Relaxed structures: I-42m Zr3GeO8(101) on P-3m1 CaMg2N2(0001)

3 cells of Zr3GeO8(101) on 8 of CaMg2N2(0001), with [11-1] along [1-100]; the film is strained by +2.4% and −3.6% in the plane and +0.9% along its normal. The learned potential PET-MAD placed the film on the substrate, for up to three pairs of terminations. DFT then relaxed up to 6 Å on each side of the interface, with the rest of the substrate held and the rest of the film rigid, and the same atoms of each slab alone.

The interface (24 Ca, 12 Ge, 48 Mg, 48 N, 96 O and 36 Zr atoms), relaxed in r2SCAN+rVV10:
264
Lattice="0 6.1023 0 -14.0926 0 0 0 0 50.4" pbc="T T F"
Mg -12.331 1.019 7.179
Mg -8.808 1.019 7.179
Mg -5.285 1.019 7.179
Mg -1.761 1.019 7.179
Mg -10.569 4.07 7.179
Mg -7.046 4.07 7.179
Mg -3.523 4.07 7.179
Mg 0 4.07 7.179
N -10.569 2.035 7.77
N -7.046 2.035 7.77
N -3.522 2.035 7.77
N 0.001 2.035 7.77
N -12.33 5.086 7.77
N -8.807 5.086 7.77
N -5.284 5.086 7.77
N -1.761 5.086 7.77
Ca -14.086 0.004 9.372
Ca -10.563 0.004 9.372
Ca -7.04 0.004 9.372
Ca -3.517 0.004 9.372
Ca -12.324 3.055 9.372
Ca -8.801 3.055 9.372
Ca -5.278 3.055 9.372
Ca -1.755 3.055 9.372
N -12.33 1.017 10.998
N -8.807 1.017 10.998
N -5.284 1.017 10.998
N -1.761 1.017 10.998
N -10.569 4.068 10.998
N -7.045 4.068 10.998
N -3.522 4.068 10.998
N 0.001 4.068 10.998
Mg -10.569 2.034 11.543
Mg -7.046 2.034 11.543
Mg -3.523 2.034 11.543
Mg 0.001 2.034 11.543
Mg -12.33 5.085 11.543
Mg -8.807 5.085 11.543
Mg -5.284 5.085 11.543
Mg -1.761 5.085 11.543
Mg -12.331 1.017 13.232
Mg -8.808 1.017 13.232
Mg -5.285 1.017 13.232
Mg -1.762 1.017 13.232
Mg -10.569 4.068 13.232
Mg -7.046 4.068 13.232
Mg -3.523 4.068 13.232
Mg 0 4.068 13.232
N -10.569 2.034 13.79
N -7.046 2.034 13.79
N -3.523 2.034 13.79
N 0 2.034 13.79
N -12.331 5.085 13.79
N -8.808 5.085 13.79
N -5.285 5.085 13.79
N -1.762 5.085 13.79
Ca -10.569 0 15.407
Ca -7.046 0 15.407
Ca -3.523 0 15.407
Ca 0 0 15.407
Ca -12.331 3.051 15.407
Ca -8.808 3.051 15.407
Ca -5.285 3.051 15.407
Ca -1.762 3.051 15.407
N -12.331 1.017 17.023
N -8.808 1.017 17.023
N -5.285 1.017 17.023
N -1.762 1.017 17.023
N -10.569 4.068 17.023
N -7.046 4.068 17.023
N -3.523 4.068 17.023
N 0 4.068 17.023
Mg -10.569 2.034 17.582
Mg -7.046 2.034 17.582
Mg -3.523 2.034 17.582
Mg 0 2.034 17.582
Mg -12.331 5.085 17.582
Mg -8.808 5.085 17.582
Mg -5.285 5.085 17.582
Mg -1.762 5.085 17.582
Mg -12.332 1.019 19.256
Mg -8.789 1.016 19.277
Mg -5.287 1.025 19.305
Mg -1.77 0.98 19.264
Mg -14.075 4.061 19.261
Mg -10.581 4.07 19.253
Mg -7.029 4.104 19.309
Mg -3.55 4.06 19.288
N -10.567 2.041 19.82
N -0.015 2.013 19.799
N -7.043 2.059 19.84
N -12.324 5.084 19.809
N -8.831 5.089 19.824
N -1.769 5.066 19.846
N -3.51 2.008 19.855
N -5.263 5.114 19.878
Ca -1.747 3.049 21.302
Ca -10.562 0.065 21.403
Ca -12.376 2.992 21.447
Ca -8.78 3.088 21.377
Ca -14.003 6.027 21.426
Ca -5.308 3.084 21.533
Ca -3.532 5.983 21.525
Ca -7.102 0.053 21.581
N -12.354 0.974 22.846
N -14.011 3.954 22.784
N -8.868 1.076 22.891
N -3.447 3.994 22.851
N -7.185 4.237 22.894
N -5.418 1.768 23.642
Mg -1.65 4.677 23.564
N -1.679 0.697 23.703
Mg -10.633 1.801 23.705
Mg -13.926 2.038 23.791
Mg -7.56 2.439 23.81
N -10.678 4.002 23.774
Mg -12.512 5.232 23.813
Mg -8.716 5.298 23.909
Mg -3.306 2.224 23.993
Mg -5.337 4.423 24.042
O -1.249 4.325 25.423
O -5.559 5.763 25.511
Zr -5.591 1.74 25.642
O -10.322 1.832 25.6
Zr -1.567 0.344 25.743
O -0.154 1.844 25.821
O -7.267 2.972 25.816
Zr -10.831 3.941 25.811
O -4.51 3.505 25.938
O -12.139 5.548 25.9
O -3.208 1.464 25.989
O -9.19 5.34 25.996
Ge -0.372 3.417 26.696
Ge -9.594 0.788 26.784
Ge -4.819 4.937 26.875
O -12.726 3.508 27.257
O -0.581 5.337 27.524
O -3.258 5.526 27.476
O -8.136 1.343 27.588
O -9.986 3.31 27.649
O -5.378 1.179 27.686
Zr -7.953 3.513 27.738
Zr -12.691 5.702 27.89
O -1.495 2.928 27.992
O -10.759 0.703 28.114
Zr -3.449 1.645 28.113
O -6.09 4.772 28.088
O -13.181 1.372 28.825
O -3.862 3.451 28.889
O -8.442 5.255 28.895
Zr -6.827 0.527 29.11
Zr -11.425 2.594 29.129
Zr -2.051 4.676 29.147
O -2.144 0.683 29.326
O -6.941 2.666 29.34
O -11.643 4.686 29.314
O -4.762 1.285 30.063
O -0.136 5.351 30.092
O -9.647 3.3 30.183
Zr -9.965 5.509 30.238
Zr -0.519 1.502 30.279
Zr -5.341 3.534 30.295
O -11.026 1.171 30.687
O -1.596 3.234 30.685
O -6.268 5.306 30.729
O -8.25 0.892 30.81
O -12.919 2.929 30.83
O -3.502 4.974 30.834
Ge -3.995 0.459 31.428
Ge -8.692 2.493 31.428
Ge -13.39 4.527 31.428
O -2.487 1.189 32.018
O -7.184 3.223 32.018
O -11.882 5.257 32.018
O -13.954 0.938 32.097
O -4.559 2.972 32.097
O -9.257 5.006 32.097
Zr -11.969 1.376 32.533
Zr -2.574 3.41 32.533
Zr -7.272 5.444 32.533
O -5.109 0.512 32.809
O -9.807 2.546 32.809
O -0.411 4.58 32.809
O -7.565 1.115 33.507
O -12.262 3.149 33.507
O -2.868 5.183 33.507
Zr -1.189 0.376 33.701
Zr -5.887 2.41 33.701
Zr -10.584 4.444 33.701
O -10.735 0.439 33.906
O -1.34 2.474 33.906
O -6.038 4.508 33.906
O -13.334 1.098 34.608
O -3.939 3.132 34.608
O -8.636 5.166 34.608
Zr -9.131 1.351 34.817
Zr -13.828 3.385 34.817
Zr -4.433 5.419 34.817
O -5.409 1.076 35.308
O -10.107 3.11 35.308
O -0.712 5.144 35.308
O -2.663 0.747 35.401
O -7.36 2.781 35.401
O -12.058 4.815 35.401
Ge -12.513 0.324 35.985
Ge -3.118 2.358 35.985
Ge -7.815 4.392 35.985
O -11.005 1.054 36.575
O -1.61 3.088 36.575
O -6.307 5.122 36.575
O -8.38 0.802 36.654
O -13.078 2.837 36.654
O -3.682 4.871 36.654
Zr -6.394 1.24 37.09
Zr -11.092 3.275 37.09
Zr -1.697 5.309 37.09
O -13.627 0.377 37.366
O -4.232 2.411 37.366
O -8.93 4.445 37.366
O -2.015 0.966 38.064
O -6.713 3 38.064
O -11.41 5.034 38.064
Zr -9.74 0.23 38.256
Zr -0.345 2.264 38.256
Zr -5.043 4.298 38.256
O -5.175 0.293 38.424
O -9.872 2.327 38.424
O -0.477 4.361 38.424
O -7.842 0.984 39.184
O -12.539 3.018 39.184
O -3.144 5.052 39.184
Zr -3.575 1.2 39.382
Zr -8.272 3.234 39.382
Zr -12.97 5.268 39.382
O -11.263 0.581 39.931
O -13.972 0.901 39.888
O -1.868 2.615 39.931
O -4.577 2.935 39.888
O -6.565 4.649 39.931
O -9.274 4.969 39.888
Ge -7.14 0.094 40.536
Ge -11.838 2.128 40.536
Ge -2.443 4.162 40.536
O -5.558 0.813 40.969
O -10.255 2.847 40.969
O -0.86 4.881 40.969
O -2.876 0.717 41.351
O -7.573 2.751 41.351
O -12.271 4.785 41.351
Zr -0.813 1.113 41.776
Zr -5.51 3.147 41.776
Zr -10.208 5.181 41.776
O -8.274 0.22 41.871
O -12.972 2.254 41.871
O -3.577 4.288 41.871
Zr -4.505 0.104 42.541
Zr -9.202 2.138 42.541
Zr -13.9 4.173 42.541
O -10.563 0.756 42.827
O -1.168 2.79 42.827
O -5.865 4.824 42.827
O -4.969 1.904 43.248
O -9.666 3.938 43.248
O -0.271 5.972 43.248

The strained slab of I-42m Zr3GeO8(101) alone (12 Ge, 96 O and 36 Zr atoms), relaxed in r2SCAN+rVV10:
144
Lattice="0 6.1023 0 -14.0926 0 0 0 0 32" pbc="T T F"
O -10.06 1.856 7.092
O -0.665 3.89 7.092
O -5.362 5.924 7.092
O -2.415 1.349 7.679
Zr -5.989 1.724 7.656
O -7.112 3.383 7.679
Zr -10.687 3.758 7.656
O -11.81 5.417 7.679
Zr -1.292 5.792 7.656
O -13.872 1.099 7.792
O -4.477 3.133 7.791
O -9.175 5.167 7.792
Ge -9.49 0.728 8.315
Ge -0.095 2.762 8.315
Ge -4.792 4.796 8.315
O -7.832 1.246 8.878
O -12.529 3.281 8.878
O -3.134 5.315 8.878
O -5.229 1.211 9.372
O -9.927 3.245 9.372
O -0.531 5.279 9.372
Zr -3.198 1.656 9.458
Zr -7.895 3.69 9.458
Zr -12.593 5.724 9.458
O -10.617 0.77 9.724
O -1.222 2.804 9.724
O -5.92 4.838 9.723
O -13.084 1.298 10.559
O -3.689 3.332 10.559
O -8.386 5.367 10.559
Zr -6.698 0.531 10.831
Zr -11.395 2.565 10.831
Zr -2 4.599 10.831
O -2.203 0.63 10.93
O -6.9 2.664 10.93
O -11.598 4.698 10.93
O -4.89 1.28 11.84
O -9.588 3.314 11.84
O -0.193 5.349 11.84
Zr -0.537 1.448 11.916
Zr -5.235 3.482 11.916
Zr -9.932 5.516 11.916
O -10.957 1.163 12.374
O -1.562 3.197 12.374
O -6.259 5.231 12.374
O -8.194 0.889 12.482
O -12.891 2.923 12.482
O -3.496 4.957 12.482
Ge -3.975 0.445 13.098
Ge -8.673 2.479 13.098
Ge -13.37 4.513 13.098
O -2.467 1.175 13.689
O -7.164 3.209 13.689
O -11.862 5.243 13.689
O -13.935 0.923 13.768
O -4.54 2.957 13.768
O -9.237 4.992 13.768
Zr -11.949 1.361 14.204
Zr -2.554 3.395 14.204
Zr -7.252 5.429 14.204
O -5.089 0.498 14.479
O -9.787 2.532 14.479
O -0.392 4.566 14.479
O -7.545 1.101 15.177
O -12.243 3.135 15.177
O -2.848 5.169 15.177
Zr -1.169 0.361 15.372
Zr -5.867 2.395 15.372
Zr -10.565 4.429 15.372
O -10.716 0.425 15.577
O -1.321 2.459 15.577
O -6.018 4.493 15.577
O -13.314 1.083 16.278
O -3.919 3.117 16.278
O -8.616 5.151 16.278
Zr -9.111 1.337 16.487
Zr -13.808 3.371 16.487
Zr -4.413 5.405 16.487
O -5.389 1.061 16.978
O -10.087 3.095 16.978
O -0.692 5.13 16.978
O -2.643 0.733 17.072
O -7.34 2.767 17.072
O -12.038 4.801 17.072
Ge -12.493 0.309 17.655
Ge -3.098 2.343 17.655
Ge -7.796 4.378 17.655
O -10.985 1.039 18.246
O -1.59 3.073 18.246
O -6.287 5.107 18.246
O -8.36 0.788 18.325
O -13.058 2.822 18.325
O -3.663 4.856 18.325
Zr -6.375 1.226 18.761
Zr -11.072 3.26 18.761
Zr -1.677 5.294 18.761
O -13.607 0.362 19.036
O -4.212 2.397 19.036
O -8.91 4.431 19.036
O -1.996 0.951 19.735
O -6.693 2.986 19.735
O -11.391 5.02 19.735
Zr -9.72 0.216 19.927
Zr -0.325 2.25 19.927
Zr -5.023 4.284 19.927
O -5.155 0.278 20.094
O -9.852 2.312 20.094
O -0.457 4.347 20.094
O -7.822 0.969 20.854
O -12.52 3.003 20.854
O -3.125 5.037 20.854
Zr -3.555 1.185 21.052
Zr -8.252 3.219 21.052
Zr -12.95 5.253 21.052
O -11.243 0.566 21.602
O -13.952 0.886 21.559
O -1.848 2.6 21.602
O -4.557 2.921 21.559
O -6.545 4.634 21.602
O -9.254 4.955 21.559
Ge -7.12 0.079 22.206
Ge -11.818 2.114 22.206
Ge -2.423 4.148 22.206
O -5.538 0.798 22.64
O -10.236 2.832 22.64
O -0.841 4.866 22.64
O -2.856 0.702 23.021
O -7.553 2.736 23.021
O -12.251 4.77 23.021
Zr -0.793 1.099 23.447
Zr -5.49 3.133 23.447
Zr -10.188 5.167 23.447
O -8.255 0.205 23.542
O -12.952 2.239 23.542
O -3.557 4.273 23.542
Zr -4.485 0.09 24.212
Zr -9.183 2.124 24.212
Zr -13.88 4.158 24.212
O -10.543 0.742 24.498
O -1.148 2.776 24.498
O -5.846 4.81 24.498
O -4.949 1.889 24.918
O -9.647 3.924 24.918
O -0.252 5.957 24.918

The interface (24 Ca, 12 Ge, 48 Mg, 48 N, 96 O and 36 Zr atoms), relaxed in r2SCAN+rVV10:
264
Lattice="0 6.1023 0 -14.0926 0 0 0 0 50.4" pbc="T T F"
Mg -12.331 1.019 7.151
Mg -8.808 1.019 7.151
Mg -5.285 1.019 7.151
Mg -1.761 1.019 7.151
Mg -10.569 4.07 7.151
Mg -7.046 4.07 7.151
Mg -3.523 4.07 7.151
Mg 0 4.07 7.151
N -10.569 2.035 7.742
N -7.046 2.035 7.742
N -3.522 2.035 7.742
N 0.001 2.035 7.742
N -12.33 5.086 7.742
N -8.807 5.086 7.742
N -5.284 5.086 7.742
N -1.761 5.086 7.742
Ca -14.086 0.004 9.344
Ca -10.563 0.004 9.344
Ca -7.04 0.004 9.344
Ca -3.517 0.004 9.344
Ca -12.324 3.055 9.344
Ca -8.801 3.055 9.344
Ca -5.278 3.055 9.344
Ca -1.755 3.055 9.344
N -12.33 1.017 10.97
N -8.807 1.017 10.97
N -5.284 1.017 10.97
N -1.761 1.017 10.97
N -10.569 4.068 10.97
N -7.045 4.068 10.97
N -3.522 4.068 10.97
N 0.001 4.068 10.97
Mg -10.569 2.034 11.515
Mg -7.046 2.034 11.515
Mg -3.523 2.034 11.515
Mg 0.001 2.034 11.515
Mg -12.33 5.085 11.515
Mg -8.807 5.085 11.515
Mg -5.284 5.085 11.515
Mg -1.761 5.085 11.515
Mg -12.331 1.017 13.204
Mg -8.808 1.017 13.204
Mg -5.285 1.017 13.204
Mg -1.762 1.017 13.204
Mg -10.569 4.068 13.204
Mg -7.046 4.068 13.204
Mg -3.523 4.068 13.204
Mg 0 4.068 13.204
N -10.569 2.034 13.762
N -7.046 2.034 13.762
N -3.523 2.034 13.762
N 0 2.034 13.762
N -12.331 5.085 13.762
N -8.808 5.085 13.762
N -5.285 5.085 13.762
N -1.762 5.085 13.762
Ca -10.569 0 15.379
Ca -7.046 0 15.379
Ca -3.523 0 15.379
Ca 0 0 15.379
Ca -12.331 3.051 15.379
Ca -8.808 3.051 15.379
Ca -5.285 3.051 15.379
Ca -1.762 3.051 15.379
N -12.331 1.017 16.996
N -8.808 1.017 16.996
N -5.285 1.017 16.996
N -1.762 1.017 16.996
N -10.569 4.068 16.996
N -7.046 4.068 16.996
N -3.523 4.068 16.996
N 0 4.068 16.996
Mg -10.569 2.034 17.554
Mg -7.046 2.034 17.554
Mg -3.523 2.034 17.554
Mg 0 2.034 17.554
Mg -12.331 5.085 17.554
Mg -8.808 5.085 17.554
Mg -5.285 5.085 17.554
Mg -1.762 5.085 17.554
Mg -12.335 1.003 19.249
Mg -5.285 1.012 19.234
Mg -1.758 1.038 19.248
Mg -3.507 4.076 19.241
Mg -0.015 4.069 19.235
Mg -8.804 1.038 19.28
Mg -10.547 4.037 19.261
Mg -7.073 4.071 19.267
N -14.073 2.035 19.783
N -10.582 2.001 19.848
N -7.041 2.038 19.809
N -3.534 2.051 19.78
N -12.315 5.079 19.816
N -8.827 5.106 19.841
N -5.282 5.081 19.799
N -1.761 5.096 19.783
Ca -5.321 3.041 21.334
Ca -12.369 3.117 21.345
Ca -3.495 0.112 21.396
Ca -10.562 5.969 21.406
Ca -0.109 6.04 21.417
Ca -6.951 6.083 21.437
Ca -1.68 3.022 21.469
Ca -8.806 3.139 21.578
N -1.775 1.028 22.736
N -5.224 1.084 22.831
N -10.608 4.045 22.815
N -0.029 4.017 22.833
N -7 4.164 22.861
Mg -6.746 2.233 23.644
Mg -12.355 4.681 23.727
N -8.631 1.308 23.835
Mg -3.469 1.822 23.777
Mg -5.364 5.251 23.753
Mg -1.54 5.287 23.839
Mg -0.234 2.024 23.901
Mg -10.644 2.159 23.905
N -3.375 4.15 23.915
Mg -8.72 5.112 24.014
N -12.415 0.795 24.094
O -0.911 0.633 25.4
O -12.904 4.125 25.617
O -5.603 4.706 25.564
O -10.238 2.788 25.671
O -3.605 1.806 25.765
Zr -3.711 3.851 25.932
Zr -13.016 0.064 25.962
Zr -8.554 1.545 26.008
O -8.471 5.61 25.951
O -6.518 1.082 26.77
O -1.679 3.209 26.796
O -11.194 5.35 26.927
Zr -2.151 1.036 26.998
Zr -11.625 3.238 26.988
Zr -6.873 4.959 27.062
O -7.922 3.209 27.334
O -3.185 5.368 27.316
O -12.657 1.469 27.391
O -5.115 3.496 27.668
O -0.391 5.678 27.665
O -9.755 1.457 27.756
Ge -5.654 1.876 28.124
Ge -0.918 4.06 28.156
Ge -10.285 5.975 28.291
O -4.084 1.25 28.693
O -13.48 3.392 28.743
O -10.814 3.621 28.845
O -8.736 5.286 28.789
O -1.456 1.566 28.867
O -6.106 5.585 28.86
Zr -8.834 3.071 29.22
Zr -4.124 5.149 29.23
Zr -13.579 1.129 29.283
O -6.777 1.919 29.5
O -2.087 4.026 29.495
O -11.472 6.061 29.588
O -9.191 1.36 30.291
O -4.492 3.416 30.27
O -13.899 5.474 30.282
Zr -7.5 0.06 30.487
Zr -2.833 2.125 30.466
Zr -12.211 4.167 30.484
O -2.981 0.025 30.643
O -12.377 2.076 30.65
O -7.66 4.052 30.646
O -0.879 1.417 31.366
O -10.274 3.451 31.366
O -5.576 5.485 31.366
Zr -10.768 1.163 31.575
Zr -6.071 3.197 31.575
Zr -1.373 5.231 31.575
O -7.047 1.438 32.066
O -2.349 3.472 32.066
O -11.744 5.506 32.066
O -4.3 1.767 32.159
O -13.695 3.801 32.159
O -8.998 5.835 32.159
Ge -4.755 0.156 32.743
Ge -0.058 2.191 32.743
Ge -9.453 4.224 32.743
O -12.642 1.46 33.333
O -7.945 3.494 33.333
O -3.247 5.529 33.333
O -10.018 1.712 33.413
O -5.32 3.746 33.413
O -0.623 5.78 33.413
Zr -8.032 1.274 33.848
Zr -3.335 3.308 33.848
Zr -12.73 5.342 33.848
O -5.87 0.103 34.124
O -1.172 2.137 34.124
O -10.567 4.171 34.124
O -3.628 1.534 34.822
O -13.023 3.569 34.822
O -8.326 5.603 34.822
Zr -1.95 0.24 35.016
Zr -11.345 2.274 35.016
Zr -6.647 4.308 35.016
O -11.496 0.176 35.221
O -6.798 2.21 35.221
O -2.101 4.244 35.221
O -9.397 1.552 35.923
O -4.699 3.586 35.923
O -0.002 5.62 35.923
Zr -5.194 1.298 36.132
Zr -0.496 3.333 36.132
Zr -9.891 5.367 36.132
O -1.472 1.574 36.623
O -10.867 3.608 36.623
O -6.17 5.642 36.623
O -12.818 1.902 36.716
O -8.121 3.936 36.716
O -3.423 5.971 36.716
Ge -13.274 0.292 37.3
Ge -8.576 2.326 37.3
Ge -3.879 4.36 37.3
O -7.068 1.596 37.89
O -2.37 3.63 37.89
O -11.765 5.664 37.89
O -4.443 1.847 37.969
O -13.838 3.881 37.969
O -9.141 5.915 37.969
Zr -2.429 1.407 38.397
Zr -11.824 3.441 38.397
Zr -7.126 5.475 38.397
O -0.397 0.226 38.584
O -9.792 2.26 38.584
O -5.095 4.294 38.584
O -12.241 1.684 39.406
O -7.543 3.718 39.406
O -2.845 5.752 39.406
Zr -10.515 0.392 39.545
Zr -5.817 2.426 39.545
Zr -1.119 4.46 39.545
O -6.005 0.351 39.809
O -1.308 2.386 39.809
O -10.703 4.42 39.809
O -4.002 1.788 40.648
O -13.397 3.822 40.648
O -8.699 5.856 40.648
Zr -13.747 1.594 40.781
Zr -9.05 3.628 40.781
Zr -4.352 5.662 40.781
O -10.167 1.912 41.021
O -5.47 3.946 41.021
O -0.772 5.98 41.021
O -11.927 0.022 41.473
O -7.229 2.056 41.473
O -2.531 4.09 41.473
Ge -7.985 0.527 42.116
Ge -3.288 2.561 42.116
Ge -12.683 4.595 42.116
O -13.125 1.909 42.615
O -8.427 3.943 42.615
O -3.729 5.977 42.615
Zr -11.107 1.697 42.712
O -1.873 1.691 42.721
O -11.268 3.725 42.721
Zr -6.409 3.731 42.712
O -6.571 5.759 42.721
Zr -1.712 5.765 42.712
O -9.265 0.872 43.278
O -4.567 2.906 43.278
O -13.962 4.94 43.278

The strained slab of I-42m Zr3GeO8(101) alone (12 Ge, 96 O and 36 Zr atoms), relaxed in r2SCAN+rVV10:
144
Lattice="0 6.1023 0 -14.0926 0 0 0 0 32" pbc="T T F"
O -0.837 0.565 7.095
O -10.232 2.599 7.095
O -5.535 4.633 7.096
O -3.682 1.865 7.497
O -13.077 3.899 7.497
O -8.38 5.933 7.497
Zr -8.568 1.754 7.792
Zr -3.87 3.788 7.792
Zr -13.265 5.822 7.792
Zr -2.15 1.051 8.511
O -6.469 1.184 8.462
Zr -11.545 3.085 8.512
O -1.771 3.218 8.462
Zr -6.848 5.119 8.512
O -11.166 5.252 8.462
O -12.635 1.325 8.99
O -7.937 3.359 8.99
O -3.24 5.394 8.989
O -9.768 1.479 9.392
O -5.069 3.512 9.393
O -0.372 5.547 9.392
Ge -5.639 1.871 9.85
Ge -0.942 3.905 9.849
Ge -10.337 5.939 9.85
O -4.101 1.266 10.449
O -1.436 1.555 10.442
O -13.496 3.3 10.449
O -10.831 3.59 10.442
O -8.798 5.334 10.448
O -6.133 5.623 10.443
Zr -13.548 1.117 10.914
Zr -8.85 3.151 10.914
Zr -4.153 5.185 10.914
O -6.8 1.981 11.17
O -2.102 4.015 11.17
O -11.497 6.049 11.17
O -9.19 1.398 11.934
O -4.492 3.432 11.934
O -13.887 5.466 11.934
Zr -7.517 0.089 12.113
Zr -2.82 2.123 12.113
Zr -12.215 4.157 12.113
O -2.964 0.029 12.302
O -12.36 2.063 12.302
O -7.662 4.097 12.301
O -0.87 1.424 13.004
O -10.265 3.458 13.004
O -5.568 5.492 13.004
Zr -10.76 1.17 13.213
Zr -6.062 3.204 13.213
Zr -1.365 5.239 13.213
O -7.038 1.446 13.704
O -2.341 3.48 13.704
O -11.736 5.514 13.704
O -4.292 1.774 13.797
O -13.687 3.808 13.797
O -8.989 5.842 13.797
Ge -4.747 0.164 14.381
Ge -0.049 2.198 14.381
Ge -9.444 4.232 14.381
O -12.634 1.468 14.971
O -7.936 3.502 14.971
O -3.239 5.536 14.971
O -10.009 1.719 15.05
O -5.311 3.753 15.05
O -0.614 5.787 15.05
Zr -8.024 1.281 15.486
Zr -3.326 3.315 15.486
Zr -12.721 5.349 15.486
O -5.861 0.11 15.762
O -1.164 2.144 15.762
O -10.559 4.179 15.762
O -3.62 1.542 16.459
O -13.015 3.576 16.459
O -8.317 5.61 16.459
Zr -1.941 0.247 16.654
Zr -11.336 2.281 16.654
Zr -6.639 4.315 16.654
O -11.487 0.183 16.859
O -6.79 2.217 16.859
O -2.092 4.252 16.859
O -9.388 1.559 17.561
O -4.691 3.593 17.561
O -14.086 5.627 17.561
Zr -5.185 1.306 17.77
Zr -0.488 3.34 17.77
Zr -9.883 5.374 17.77
O -1.464 1.581 18.261
O -10.859 3.615 18.261
O -6.161 5.649 18.261
O -12.81 1.909 18.354
O -8.112 3.944 18.354
O -3.415 5.978 18.354
Ge -13.265 0.299 18.938
Ge -8.568 2.333 18.938
Ge -3.87 4.367 18.938
O -7.059 1.603 19.528
O -2.362 3.637 19.528
O -11.757 5.671 19.528
O -4.434 1.854 19.607
O -13.829 3.888 19.607
O -9.132 5.922 19.607
Zr -2.42 1.414 20.035
Zr -11.815 3.448 20.035
Zr -7.118 5.482 20.035
O -0.389 0.233 20.222
O -9.784 2.267 20.222
O -5.086 4.301 20.222
O -12.232 1.692 21.044
O -7.534 3.726 21.044
O -2.837 5.76 21.044
Zr -10.506 0.399 21.183
Zr -5.808 2.433 21.183
Zr -1.111 4.468 21.183
O -5.997 0.359 21.447
O -1.299 2.393 21.447
O -10.694 4.427 21.447
O -3.993 1.795 22.287
O -13.388 3.829 22.287
O -8.69 5.863 22.287
Zr -13.739 1.601 22.419
Zr -9.041 3.635 22.419
Zr -4.343 5.669 22.419
O -10.159 1.919 22.659
O -5.461 3.953 22.659
O -0.764 5.987 22.659
O -11.918 0.029 23.111
O -7.22 2.063 23.111
O -2.523 4.098 23.111
Ge -7.977 0.534 23.754
Ge -3.279 2.568 23.754
Ge -12.674 4.602 23.754
O -13.116 1.916 24.253
O -8.418 3.95 24.253
O -3.721 5.984 24.253
Zr -11.098 1.704 24.35
O -1.865 1.698 24.358
O -11.26 3.732 24.358
Zr -6.401 3.738 24.35
O -6.562 5.766 24.358
Zr -1.703 5.772 24.35
O -9.256 0.879 24.916
O -4.559 2.913 24.916
O -13.954 4.948 24.916
